Relaxed structures from a DFT study of a neutral In atom on Ga's site in H-covered GaN(0001)

They can include metastable forms and reference structures, such as a clean host or a free molecule. Learned potentials proposed many of the starting structures, and made any amorphous part.

A slab (B3F9Ga59H18InN60), relaxed in r2SCAN+rVV10 with the first 45 atoms held:
150
Lattice="11.0051 0 0 -5.5026 9.5307 0 0 0 27.5" pbc="T T F"
F 0.544 0.077 6
F 2.546 1.078 6
F 7.915 2.021 6
F 6.047 3.254 6
F 8.049 4.255 6
F 2.412 5.198 6
F 0.545 6.431 6
F 2.546 7.432 6
F -3.091 8.375 6
B 1.834 0 6.457
B 7.337 3.177 6.457
B 1.834 6.354 6.457
H 7.337 0 6.987
H -0.917 1.588 6.987
H 4.586 1.588 6.987
H 1.834 3.177 6.987
H -0.917 4.765 6.987
H 4.585 4.765 6.987
H -3.668 6.354 6.987
H -0.917 7.942 6.987
H 4.585 7.942 6.987
N 1.834 0 7.997
N 7.337 0 7.997
N -0.917 1.588 7.997
N 4.586 1.588 7.997
N 1.834 3.177 7.997
N 7.337 3.177 7.997
N -0.917 4.765 7.997
N 4.585 4.765 7.997
N -3.668 6.354 7.997
N 1.834 6.354 7.997
N -0.917 7.942 7.997
N 4.585 7.942 7.997
Ga 3.668 0 8.635
Ga 9.171 0 8.635
Ga 0.917 1.588 8.635
Ga 6.42 1.588 8.635
Ga -1.834 3.177 8.635
Ga 3.668 3.177 8.635
Ga 0.917 4.765 8.635
Ga 6.42 4.765 8.635
Ga -1.834 6.354 8.635
Ga 3.668 6.354 8.635
Ga -4.585 7.942 8.635
Ga 0.917 7.942 8.635
N 3.675 0.001 10.577
N 9.172 0 10.57
N 0.914 1.594 10.578
N 6.415 1.584 10.578
N -1.828 3.177 10.576
N 3.669 3.177 10.57
N 0.914 4.76 10.578
N 6.414 4.77 10.578
N -1.833 6.354 10.57
N 3.675 6.353 10.577
N 0.913 7.947 10.578
N 6.416 7.938 10.578
Ga 1.836 0.001 11.215
Ga 7.335 0 11.225
Ga -0.917 1.591 11.23
Ga 4.584 1.587 11.234
Ga 1.835 3.177 11.23
Ga 7.337 3.177 11.215
Ga -0.916 4.763 11.229
Ga 4.584 4.766 11.234
Ga 1.836 6.353 11.214
Ga 7.334 6.353 11.225
Ga -0.917 7.945 11.23
Ga 4.586 7.939 11.23
N 1.838 0.001 13.163
N 7.337 0.001 13.161
N -0.918 1.59 13.17
N 4.582 1.59 13.177
N 1.839 3.177 13.169
N 7.338 3.177 13.164
N -0.918 4.763 13.17
N 4.582 4.764 13.177
N -3.668 6.353 13.161
N 1.838 6.353 13.163
N -0.919 7.944 13.17
N 4.583 7.94 13.17
Ga 3.667 0.001 13.828
Ga 9.168 0 13.808
Ga 0.92 1.59 13.811
Ga 6.421 1.587 13.812
Ga 3.665 3.177 13.832
Ga 9.169 3.177 13.823
Ga 0.92 4.764 13.811
Ga 6.421 4.767 13.812
Ga -1.838 6.353 13.808
Ga 3.667 6.353 13.828
Ga -4.582 7.941 13.806
Ga 0.92 7.943 13.806
N 9.165 0.001 15.742
N 0.919 1.592 15.749
N 6.421 1.583 15.749
N 0.92 4.761 15.749
N 6.421 4.771 15.749
N -1.84 6.352 15.742
N -4.581 7.939 15.743
N 0.922 7.945 15.743
N -1.835 3.177 15.781
N 3.663 3.177 15.776
N 3.67 6.355 15.786
N -1.833 9.529 15.786
Ga 1.806 0 16.393
Ga 4.603 1.608 16.416
Ga 10.1 1.562 16.391
Ga 7.306 3.177 16.392
Ga 4.603 4.745 16.416
Ga -0.905 4.791 16.391
Ga -3.666 6.356 16.435
Ga 1.806 6.353 16.394
Ga -0.9 7.912 16.388
Ga 4.603 7.973 16.387
Ga 1.836 9.528 16.435
Ga 1.828 3.177 16.457
N 10.078 1.561 18.348
N 7.308 3.177 18.349
N -0.927 4.792 18.348
N -3.654 6.372 18.344
N -0.895 7.895 18.344
N 4.607 7.989 18.344
N 1.849 9.513 18.344
N 1.812 0 18.353
N 4.644 1.532 18.366
N 1.74 3.177 18.359
N 4.644 4.821 18.366
N 1.812 6.353 18.353
Ga 9.165 3.177 18.623
Ga 3.671 6.393 18.625
Ga -1.832 9.492 18.625
Ga 6.465 1.543 19.105
Ga 0.893 1.595 19.104
Ga 0.893 4.759 19.104
Ga 6.465 4.81 19.105
Ga -1.859 6.355 19.111
Ga -4.572 7.923 19.106
Ga 0.93 7.961 19.106
Ga 3.643 9.529 19.111
In 3.644 3.177 19.378
H 0.902 1.559 20.654
H 6.458 1.599 20.653
H 0.902 4.794 20.654
H 6.458 4.755 20.654
H -1.833 6.359 20.658
H 0.911 7.947 20.653
H 6.413 7.937 20.653
H 3.67 9.526 20.658
H 3.69 3.178 21.084

A slab (B3F9Ga59H18InN60), relaxed in r2SCAN+rVV10 with the first 45 atoms held:
150
Lattice="11.0051 0 0 -5.5026 9.5307 0 0 0 27.5" pbc="T T F"
F 0.544 0.077 6
F 2.546 1.078 6
F 7.915 2.021 6
F 6.047 3.254 6
F 8.049 4.255 6
F 2.412 5.198 6
F 0.545 6.431 6
F 2.546 7.432 6
F -3.091 8.375 6
B 1.834 0 6.457
B 7.337 3.177 6.457
B 1.834 6.354 6.457
H 7.337 0 6.987
H -0.917 1.588 6.987
H 4.586 1.588 6.987
H 1.834 3.177 6.987
H -0.917 4.765 6.987
H 4.585 4.765 6.987
H -3.668 6.354 6.987
H -0.917 7.942 6.987
H 4.585 7.942 6.987
N 1.834 0 7.997
N 7.337 0 7.997
N -0.917 1.588 7.997
N 4.586 1.588 7.997
N 1.834 3.177 7.997
N 7.337 3.177 7.997
N -0.917 4.765 7.997
N 4.585 4.765 7.997
N -3.668 6.354 7.997
N 1.834 6.354 7.997
N -0.917 7.942 7.997
N 4.585 7.942 7.997
Ga 3.668 0 8.635
Ga 9.171 0 8.635
Ga 0.917 1.588 8.635
Ga 6.42 1.588 8.635
Ga -1.834 3.177 8.635
Ga 3.668 3.177 8.635
Ga 0.917 4.765 8.635
Ga 6.42 4.765 8.635
Ga -1.834 6.354 8.635
Ga 3.668 6.354 8.635
Ga -4.585 7.942 8.635
Ga 0.917 7.942 8.635
N 3.675 0 10.577
N 9.171 0 10.569
N 0.914 1.592 10.578
N 6.415 1.583 10.578
N -1.828 3.177 10.576
N 3.67 3.176 10.57
N 0.914 4.76 10.577
N 6.416 4.77 10.577
N -1.833 6.355 10.57
N 3.675 6.354 10.576
N 0.912 7.947 10.578
N 6.417 7.938 10.578
Ga 1.838 0 11.219
Ga 7.335 0 11.226
Ga -0.917 1.591 11.23
Ga 4.584 1.584 11.235
Ga 1.833 3.176 11.226
Ga 7.338 3.177 11.213
Ga -0.917 4.764 11.23
Ga 4.585 4.767 11.23
Ga 1.835 6.354 11.214
Ga 7.336 6.354 11.226
Ga -0.918 7.946 11.235
Ga 4.586 7.94 11.23
N 1.841 0 13.169
N 7.338 0 13.162
N 4.582 1.584 13.178
N 10.086 1.589 13.17
N 1.836 3.176 13.162
N 7.339 3.177 13.162
N -0.919 4.765 13.17
N 4.584 4.766 13.17
N -3.667 6.354 13.163
N 1.836 6.354 13.162
N -0.921 7.947 13.178
N 4.584 7.941 13.17
Ga 3.667 0 13.847
Ga 9.167 0 13.812
Ga 0.92 1.59 13.81
Ga 6.422 1.587 13.81
Ga 3.665 3.177 13.815
Ga 9.169 3.177 13.822
Ga 0.92 4.764 13.807
Ga 6.423 4.767 13.807
Ga -1.837 6.354 13.815
Ga 3.667 6.354 13.822
Ga -4.583 7.941 13.81
Ga 0.92 7.944 13.81
N 9.165 0 15.748
N 0.919 1.594 15.747
N 6.425 1.585 15.747
N 3.663 3.179 15.75
N 0.921 4.76 15.745
N 6.423 4.77 15.745
N -1.84 6.352 15.75
N 0.922 7.946 15.747
N 6.421 7.936 15.747
N 3.668 0 15.817
N -1.834 3.177 15.778
N 3.668 6.354 15.778
Ga 1.796 0 16.411
Ga 7.335 0 16.439
Ga 4.605 1.621 16.411
Ga 10.101 1.564 16.39
Ga 1.834 3.176 16.439
Ga 7.309 3.179 16.391
Ga 4.601 4.742 16.39
Ga -0.901 4.788 16.39
Ga -3.668 6.355 16.439
Ga 1.807 6.352 16.391
Ga -0.897 7.91 16.411
Ga 4.598 7.967 16.39
N 10.075 1.569 18.349
N 7.326 3.198 18.349
N -0.893 4.764 18.349
N 4.609 4.767 18.349
N 1.824 6.332 18.349
N 4.573 7.962 18.349
N 1.667 0 18.353
N 7.33 0 18.351
N 4.669 1.733 18.353
N 1.837 3.171 18.351
N -3.665 6.36 18.351
N -0.833 7.797 18.353
Ga -1.834 3.177 18.626
Ga 3.668 6.354 18.627
In 3.668 0 18.884
Ga 9.138 0 19.106
Ga 0.884 1.629 19.112
Ga 6.471 1.597 19.112
Ga 3.65 3.226 19.111
Ga 0.934 4.737 19.107
Ga 6.436 4.794 19.107
Ga -1.852 6.305 19.111
Ga 0.969 7.933 19.112
Ga 6.386 7.902 19.112
H 9.179 -0.001 20.653
H 0.901 1.624 20.662
H 6.459 1.585 20.662
H 3.646 3.208 20.662
H 0.913 4.771 20.654
H 6.416 4.758 20.654
H -1.858 6.322 20.661
H 0.956 7.946 20.662
H 6.404 7.906 20.662

A slab (B3F9Ga59H18InN60), relaxed in r2SCAN+rVV10 with the first 45 atoms held:
150
Lattice="11.0051 0 0 -5.5026 9.5307 0 0 0 27.5" pbc="T T F"
F 0.544 0.077 6
F 2.546 1.078 6
F 7.915 2.021 6
F 6.047 3.254 6
F 8.049 4.255 6
F 2.412 5.198 6
F 0.545 6.431 6
F 2.546 7.432 6
F -3.091 8.375 6
B 1.834 0 6.457
B 7.337 3.177 6.457
B 1.834 6.354 6.457
H 7.337 0 6.987
H -0.917 1.588 6.987
H 4.586 1.588 6.987
H 1.834 3.177 6.987
H -0.917 4.765 6.987
H 4.585 4.765 6.987
H -3.668 6.354 6.987
H -0.917 7.942 6.987
H 4.585 7.942 6.987
N 1.834 0 7.997
N 7.337 0 7.997
N -0.917 1.588 7.997
N 4.586 1.588 7.997
N 1.834 3.177 7.997
N 7.337 3.177 7.997
N -0.917 4.765 7.997
N 4.585 4.765 7.997
N -3.668 6.354 7.997
N 1.834 6.354 7.997
N -0.917 7.942 7.997
N 4.585 7.942 7.997
Ga 3.668 0 8.635
Ga 9.171 0 8.635
Ga 0.917 1.588 8.635
Ga 6.42 1.588 8.635
Ga -1.834 3.177 8.635
Ga 3.668 3.177 8.635
Ga 0.917 4.765 8.635
Ga 6.42 4.765 8.635
Ga -1.834 6.354 8.635
Ga 3.668 6.354 8.635
Ga -4.585 7.942 8.635
Ga 0.917 7.942 8.635
N 3.675 0.001 10.58
N 9.173 0 10.569
N 0.912 1.593 10.576
N 6.415 1.583 10.581
N -1.826 3.177 10.576
N 3.669 3.176 10.573
N 0.913 4.762 10.577
N 6.416 4.771 10.576
N -1.834 6.353 10.569
N 3.673 6.356 10.576
N 0.914 7.946 10.576
N 6.416 7.936 10.577
Ga 1.832 0 11.213
Ga -0.917 1.591 11.234
Ga 4.586 1.586 11.241
Ga 1.829 3.177 11.224
Ga 7.34 3.179 11.211
Ga -0.917 4.763 11.231
Ga 4.586 4.771 11.227
Ga -3.67 6.354 11.228
Ga 1.835 6.354 11.217
Ga -0.916 7.942 11.229
Ga 4.586 7.94 11.231
Ga 1.835 9.527 11.224
N -0.918 1.589 13.177
N 4.584 1.588 13.195
N 1.825 3.177 13.159
N 7.346 3.183 13.157
N -0.919 4.764 13.171
N 4.586 4.775 13.166
N -3.667 6.354 13.166
N 1.835 6.354 13.168
N -0.916 7.936 13.168
N 4.584 7.941 13.171
N -3.674 9.53 13.159
N 1.841 9.522 13.159
Ga 0.921 1.588 13.818
Ga 6.444 1.586 13.797
Ga -1.831 3.178 13.827
Ga 3.654 3.195 13.802
Ga 0.916 4.766 13.814
Ga 6.422 4.766 13.809
Ga -1.838 6.351 13.818
Ga 3.665 6.358 13.828
Ga 0.917 7.944 13.818
Ga 6.42 7.939 13.813
Ga -1.846 9.514 13.818
Ga 3.668 9.529 13.819
N 6.561 1.582 15.718
N 3.592 3.295 15.721
N 0.93 1.59 15.762
N -1.808 3.181 15.787
N 0.904 4.778 15.754
N 6.418 4.762 15.751
N -1.848 6.333 15.755
N 3.658 6.378 15.787
N 6.409 7.92 15.752
N 0.912 7.954 15.762
N -1.897 9.423 15.756
N 3.686 9.525 15.757
Ga -0.895 1.562 16.403
Ga 7.345 3.19 16.399
Ga -0.904 4.79 16.405
Ga 4.593 4.779 16.399
Ga 7.333 6.348 16.443
Ga 1.8 6.359 16.403
Ga -0.916 7.889 16.413
Ga 4.601 7.965 16.405
Ga -3.715 9.505 16.413
In 4.606 1.622 16.485
Ga 1.806 3.201 16.455
Ga 1.869 9.518 16.455
N 10.099 1.561 18.365
N 1.834 3.174 18.371
N 7.308 3.168 18.361
N 4.592 4.737 18.361
N -0.911 4.78 18.364
N 1.805 6.35 18.365
N 7.332 6.346 18.355
N -0.912 7.913 18.372
N 4.595 7.955 18.364
N -3.697 9.52 18.373
N 1.831 9.529 18.37
N 4.586 1.59 18.641
Ga 9.169 3.169 18.644
Ga 3.663 6.348 18.644
Ga -1.853 9.499 18.75
Ga 0.927 1.604 19.122
Ga 0.919 4.743 19.125
Ga 6.428 4.78 19.112
Ga -1.868 6.34 19.121
Ga 6.424 7.906 19.122
Ga 0.926 7.959 19.122
Ga 3.647 9.521 19.124
Ga 6.481 1.563 19.21
Ga 3.615 3.218 19.209
H 0.924 1.58 20.67
H 6.645 1.616 20.747
H 3.579 3.386 20.746
H 6.411 4.749 20.66
H 0.891 4.776 20.671
H -1.847 6.345 20.668
H 0.906 7.944 20.67
H 6.418 7.926 20.669
H 3.69 9.513 20.67

A slab (B3F9Ga59H18InN60), relaxed in r2SCAN+rVV10 with the first 45 atoms held:
150
Lattice="11.0051 0 0 -5.5026 9.5307 0 0 0 27.5" pbc="T T F"
F 0.544 0.077 6
F 2.546 1.078 6
F 7.915 2.021 6
F 6.047 3.254 6
F 8.049 4.255 6
F 2.412 5.198 6
F 0.545 6.431 6
F 2.546 7.432 6
F -3.091 8.375 6
B 1.834 0 6.457
B 7.337 3.177 6.457
B 1.834 6.354 6.457
H 7.337 0 6.987
H -0.917 1.588 6.987
H 4.586 1.588 6.987
H 1.834 3.177 6.987
H -0.917 4.765 6.987
H 4.585 4.765 6.987
H -3.668 6.354 6.987
H -0.917 7.942 6.987
H 4.585 7.942 6.987
N 1.834 0 7.997
N 7.337 0 7.997
N -0.917 1.588 7.997
N 4.586 1.588 7.997
N 1.834 3.177 7.997
N 7.337 3.177 7.997
N -0.917 4.765 7.997
N 4.585 4.765 7.997
N -3.668 6.354 7.997
N 1.834 6.354 7.997
N -0.917 7.942 7.997
N 4.585 7.942 7.997
Ga 3.668 0 8.635
Ga 9.171 0 8.635
Ga 0.917 1.588 8.635
Ga 6.42 1.588 8.635
Ga -1.834 3.177 8.635
Ga 3.668 3.177 8.635
Ga 0.917 4.765 8.635
Ga 6.42 4.765 8.635
Ga -1.834 6.354 8.635
Ga 3.668 6.354 8.635
Ga -4.585 7.942 8.635
Ga 0.917 7.942 8.635
N 0.914 1.594 10.582
N 6.418 1.584 10.577
N -1.829 3.177 10.575
N 3.668 3.177 10.573
N 0.914 4.76 10.582
N 6.417 4.77 10.577
N -1.833 6.355 10.569
N 3.676 6.355 10.575
N 0.912 7.948 10.577
N 6.415 7.936 10.577
N -1.827 9.53 10.575
N 3.669 9.529 10.569
Ga 7.335 0 11.226
Ga 4.587 1.583 11.228
Ga 10.085 1.591 11.228
Ga 1.833 3.177 11.238
Ga 7.338 3.177 11.217
Ga -0.92 4.763 11.228
Ga 4.587 4.771 11.228
Ga 1.837 6.357 11.212
Ga 7.335 6.354 11.226
Ga -0.917 7.945 11.233
Ga 4.586 7.94 11.234
Ga -3.665 9.528 11.212
N 7.338 0 13.162
N 4.589 1.58 13.167
N 10.077 1.589 13.167
N 1.836 3.177 13.188
N 7.34 3.177 13.167
N -0.928 4.765 13.167
N 4.589 4.774 13.167
N -3.667 6.354 13.162
N 1.841 6.362 13.158
N -0.919 7.944 13.176
N 4.583 7.94 13.176
N -3.662 9.522 13.158
Ga 3.666 0.002 13.832
Ga 0.909 1.571 13.8
Ga 6.426 1.586 13.813
Ga -1.834 3.177 13.832
Ga 3.687 3.177 13.805
Ga 0.909 4.783 13.8
Ga 6.426 4.768 13.813
Ga -1.84 6.356 13.817
Ga 3.666 6.352 13.832
Ga -4.583 7.937 13.813
Ga 0.919 7.947 13.813
Ga 3.662 9.529 13.817
N 0.855 1.479 15.72
N 3.795 3.177 15.724
N 0.855 4.875 15.721
N 3.664 0.008 15.795
N 6.447 1.58 15.751
N -1.825 3.177 15.796
N 6.447 4.774 15.752
N 3.664 6.346 15.795
N -1.855 6.372 15.754
N 6.415 7.915 15.752
N 0.912 7.97 15.751
N 3.647 9.512 15.754
Ga 7.337 0 16.449
Ga 10.075 1.537 16.411
Ga 4.637 1.602 16.411
Ga 7.315 3.177 16.401
Ga -0.93 4.816 16.411
Ga 4.637 4.752 16.411
Ga -3.668 6.354 16.449
Ga 1.797 6.391 16.411
Ga -0.905 7.924 16.4
Ga 4.597 7.961 16.4
Ga -3.706 9.493 16.411
In 1.834 3.177 16.529
N 1.807 0.002 18.376
N 7.337 0 18.358
N -0.901 1.565 18.376
N 4.598 1.613 18.376
N 7.315 3.177 18.359
N 4.598 4.741 18.376
N -0.901 4.788 18.376
N -3.668 6.354 18.358
N 1.807 6.352 18.377
N -0.906 7.923 18.359
N 4.597 7.961 18.359
Ga 3.667 0.002 18.642
Ga -1.832 3.177 18.642
N 1.834 3.177 18.621
Ga 3.667 6.352 18.642
Ga 6.441 1.566 19.123
Ga 6.441 4.787 19.123
Ga -1.863 6.361 19.122
Ga 6.428 7.913 19.123
Ga 0.926 7.972 19.123
Ga 3.639 9.523 19.122
Ga 0.906 1.569 19.218
Ga 3.691 3.177 19.217
Ga 0.906 4.785 19.218
H 6.443 1.591 20.669
H 6.444 4.764 20.669
H -1.844 6.375 20.668
H 6.406 7.922 20.669
H 0.904 7.961 20.669
H 3.66 9.509 20.668
H 0.818 1.417 20.755
H 3.866 3.177 20.754
H 0.818 4.937 20.754

A slab (B3F9Ga59H18InN60), relaxed in r2SCAN+rVV10 with the first 45 atoms held:
150
Lattice="11.0051 0 0 -5.5026 9.5307 0 0 0 27.5" pbc="T T F"
F 0.544 0.077 6
F 2.546 1.078 6
F 7.915 2.021 6
F 6.047 3.254 6
F 8.049 4.255 6
F 2.412 5.198 6
F 0.545 6.431 6
F 2.546 7.432 6
F -3.091 8.375 6
B 1.834 0 6.457
B 7.337 3.177 6.457
B 1.834 6.354 6.457
H 7.337 0 6.987
H -0.917 1.588 6.987
H 4.586 1.588 6.987
H 1.834 3.177 6.987
H -0.917 4.765 6.987
H 4.585 4.765 6.987
H -3.668 6.354 6.987
H -0.917 7.942 6.987
H 4.585 7.942 6.987
N 1.834 0 7.997
N 7.337 0 7.997
N -0.917 1.588 7.997
N 4.586 1.588 7.997
N 1.834 3.177 7.997
N 7.337 3.177 7.997
N -0.917 4.765 7.997
N 4.585 4.765 7.997
N -3.668 6.354 7.997
N 1.834 6.354 7.997
N -0.917 7.942 7.997
N 4.585 7.942 7.997
Ga 3.668 0 8.635
Ga 9.171 0 8.635
Ga 0.917 1.588 8.635
Ga 6.42 1.588 8.635
Ga -1.834 3.177 8.635
Ga 3.668 3.177 8.635
Ga 0.917 4.765 8.635
Ga 6.42 4.765 8.635
Ga -1.834 6.354 8.635
Ga 3.668 6.354 8.635
Ga -4.585 7.942 8.635
Ga 0.917 7.942 8.635
N 9.172 0 10.57
N 0.906 1.584 10.573
N 6.428 1.582 10.573
N -1.828 3.177 10.581
N 3.669 3.177 10.588
N 0.906 4.77 10.573
N 6.427 4.772 10.573
N -1.833 6.354 10.57
N 3.671 6.365 10.572
N 0.913 7.947 10.582
N 6.416 7.937 10.582
N -1.832 9.52 10.572
Ga 1.836 0 11.221
Ga 4.599 1.563 11.213
Ga 10.082 1.589 11.237
Ga 1.806 3.177 11.208
Ga 7.338 3.177 11.221
Ga -0.922 4.765 11.237
Ga 4.599 4.791 11.213
Ga -3.666 6.358 11.233
Ga 1.836 6.354 11.221
Ga -0.916 7.939 11.237
Ga 4.587 7.945 11.237
Ga 1.837 9.526 11.233
N 4.657 1.459 13.134
N 1.687 3.177 13.126
N 4.657 4.894 13.134
N 1.842 0.008 13.176
N 10.06 1.585 13.181
N 7.331 3.177 13.177
N -0.945 4.769 13.181
N 1.842 6.346 13.176
N -3.65 6.374 13.172
N -0.91 7.918 13.18
N 4.593 7.966 13.181
N 1.852 9.51 13.172
Ga 9.168 0 13.832
Ga 0.883 1.577 13.825
Ga 6.45 1.561 13.824
In 3.665 3.177 13.84
Ga 9.162 3.177 13.839
Ga 0.883 4.776 13.825
Ga 6.45 4.792 13.824
Ga -1.837 6.354 13.832
Ga 3.675 6.391 13.84
Ga -4.579 7.948 13.823
Ga 0.923 7.937 13.823
Ga -1.827 9.493 13.84
N 3.673 0.001 15.805
N 9.167 0 15.771
N 0.92 1.596 15.77
N 6.422 1.581 15.769
N 9.169 3.177 15.801
N 0.92 4.758 15.77
N 6.421 4.772 15.769
N -1.838 6.354 15.771
N 3.673 6.353 15.804
N -4.58 7.941 15.766
N 0.923 7.943 15.766
N 3.666 3.177 15.94
Ga 1.809 0.003 16.419
Ga 10.101 1.563 16.419
Ga 7.306 3.177 16.416
Ga -0.904 4.79 16.419
Ga 1.809 6.351 16.419
Ga -0.9 7.916 16.419
Ga 4.603 7.969 16.419
Ga 4.615 1.595 16.467
Ga 1.813 3.177 16.511
Ga 4.614 4.759 16.467
Ga -3.666 6.357 16.463
Ga 1.836 9.527 16.463
N 1.809 0.001 18.381
N 4.604 1.594 18.424
N 10.097 1.568 18.378
N 1.818 3.177 18.418
N 7.308 3.177 18.375
N -0.908 4.786 18.378
N 4.604 4.759 18.424
N -3.669 6.355 18.373
N 1.809 6.352 18.381
N -0.905 7.918 18.376
N 4.598 7.967 18.375
N 1.834 9.529 18.373
Ga 9.167 3.177 18.653
Ga 3.665 6.364 18.678
Ga -1.838 9.521 18.678
Ga 9.144 0 19.132
Ga -1.861 6.353 19.132
Ga 6.431 7.92 19.132
Ga 0.928 7.965 19.133
Ga 0.919 1.602 19.155
Ga 6.445 1.564 19.152
Ga 3.642 3.177 19.155
Ga 0.92 4.751 19.155
Ga 6.445 4.79 19.152
H 0.891 1.549 20.7
H 6.472 1.597 20.698
H 3.672 3.177 20.703
H 0.891 4.805 20.7
H 6.472 4.757 20.698
H -1.833 6.359 20.679
H 0.913 7.945 20.68
H 6.415 7.94 20.68
H 3.67 9.525 20.679

A slab (B3F9Ga59H18InN60), relaxed in r2SCAN+rVV10 with the first 45 atoms held:
150
Lattice="11.0051 0 0 -5.5026 9.5307 0 0 0 27.5" pbc="T T F"
F 0.544 0.077 6
F 2.546 1.078 6
F 7.915 2.021 6
F 6.047 3.254 6
F 8.049 4.255 6
F 2.412 5.198 6
F 0.545 6.431 6
F 2.546 7.432 6
F -3.091 8.375 6
B 1.834 0 6.457
B 7.337 3.177 6.457
B 1.834 6.354 6.457
H 7.337 0 6.987
H -0.917 1.588 6.987
H 4.586 1.588 6.987
H 1.834 3.177 6.987
H -0.917 4.765 6.987
H 4.585 4.765 6.987
H -3.668 6.354 6.987
H -0.917 7.942 6.987
H 4.585 7.942 6.987
N 1.834 0 7.997
N 7.337 0 7.997
N -0.917 1.588 7.997
N 4.586 1.588 7.997
N 1.834 3.177 7.997
N 7.337 3.177 7.997
N -0.917 4.765 7.997
N 4.585 4.765 7.997
N -3.668 6.354 7.997
N 1.834 6.354 7.997
N -0.917 7.942 7.997
N 4.585 7.942 7.997
Ga 3.668 0 8.635
Ga 9.171 0 8.635
Ga 0.917 1.588 8.635
Ga 6.42 1.588 8.635
Ga -1.834 3.177 8.635
Ga 3.668 3.177 8.635
Ga 0.917 4.765 8.635
Ga 6.42 4.765 8.635
Ga -1.834 6.354 8.635
Ga 3.668 6.354 8.635
Ga -4.585 7.942 8.635
Ga 0.917 7.942 8.635
N 3.675 0 10.595
N 9.172 0 10.573
N 0.906 1.602 10.573
N 6.426 1.585 10.573
N -1.828 3.177 10.577
N 3.666 3.187 10.566
N 0.914 4.76 10.581
N 6.416 4.77 10.581
N -1.837 6.344 10.566
N 3.675 6.354 10.577
N 0.924 7.946 10.573
N 6.409 7.929 10.573
Ga 1.812 0 11.198
Ga 7.335 0 11.232
Ga 4.597 1.607 11.215
Ga 10.083 1.592 11.236
Ga 1.833 3.176 11.232
Ga 7.342 3.181 11.219
Ga -0.916 4.758 11.236
Ga 4.587 4.773 11.236
Ga 1.839 6.35 11.219
Ga 7.335 6.354 11.232
Ga -0.905 7.924 11.215
Ga 4.581 7.939 11.236
N 1.695 0 13.127
N 4.654 1.71 13.137
N -0.849 7.821 13.137
N 7.329 0 13.175
N 10.06 1.594 13.179
N 1.84 3.169 13.175
N 7.356 3.197 13.17
N -0.91 4.739 13.179
N 4.592 4.791 13.179
N 1.853 6.334 13.17
N -3.663 6.361 13.175
N 4.558 7.937 13.179
Ga 9.161 0 13.825
Ga 0.883 1.601 13.822
Ga 6.45 1.613 13.822
Ga 3.673 3.214 13.827
Ga 9.169 3.177 13.84
Ga 0.923 4.758 13.821
Ga 6.426 4.773 13.821
Ga -1.829 6.316 13.827
Ga 3.666 6.354 13.841
Ga 0.948 7.918 13.822
Ga 6.386 7.929 13.822
In 3.666 0 13.874
N 9.162 0 15.765
N 0.918 1.59 15.766
N 6.422 1.587 15.766
N -1.834 3.177 15.8
N 3.666 3.178 15.769
N 0.922 4.758 15.762
N 6.424 4.773 15.763
N -1.836 6.353 15.769
N 3.668 6.354 15.8
N -4.584 7.94 15.766
N 0.919 7.944 15.766
N 3.668 0 16.003
Ga 10.098 1.563 16.416
Ga 7.31 3.181 16.416
Ga 4.603 4.745 16.416
Ga -0.9 4.786 16.416
Ga 1.808 6.35 16.417
Ga 4.596 7.967 16.416
Ga 1.771 0 16.469
Ga 7.333 0 16.462
Ga 4.618 1.643 16.468
Ga 1.835 3.174 16.462
Ga -3.667 6.357 16.462
Ga -0.885 7.887 16.468
N 1.792 0 18.419
N 7.333 0 18.373
N 4.607 1.625 18.419
N 10.099 1.567 18.373
N 1.836 3.173 18.373
N 7.313 3.179 18.373
N 4.599 4.746 18.373
N -0.904 4.785 18.373
N -3.667 6.357 18.373
N 1.811 6.352 18.373
N -0.896 7.906 18.419
N 4.596 7.963 18.373
Ga 3.668 0 18.625
Ga -1.834 3.177 18.651
Ga 3.669 6.354 18.651
Ga 9.144 0 19.129
Ga 0.93 4.742 19.129
Ga 6.433 4.788 19.129
Ga 0.921 1.618 19.152
Ga 6.443 1.57 19.151
Ga 3.641 3.188 19.151
Ga -1.862 6.343 19.151
Ga 6.424 7.913 19.151
Ga 0.94 7.961 19.152
H 9.18 0.001 20.675
H 0.886 1.627 20.698
H 6.469 1.597 20.698
H 3.651 3.224 20.697
H 0.914 4.773 20.676
H 6.415 4.758 20.676
H -1.852 6.307 20.697
H 0.966 7.934 20.698
H 6.388 7.904 20.698
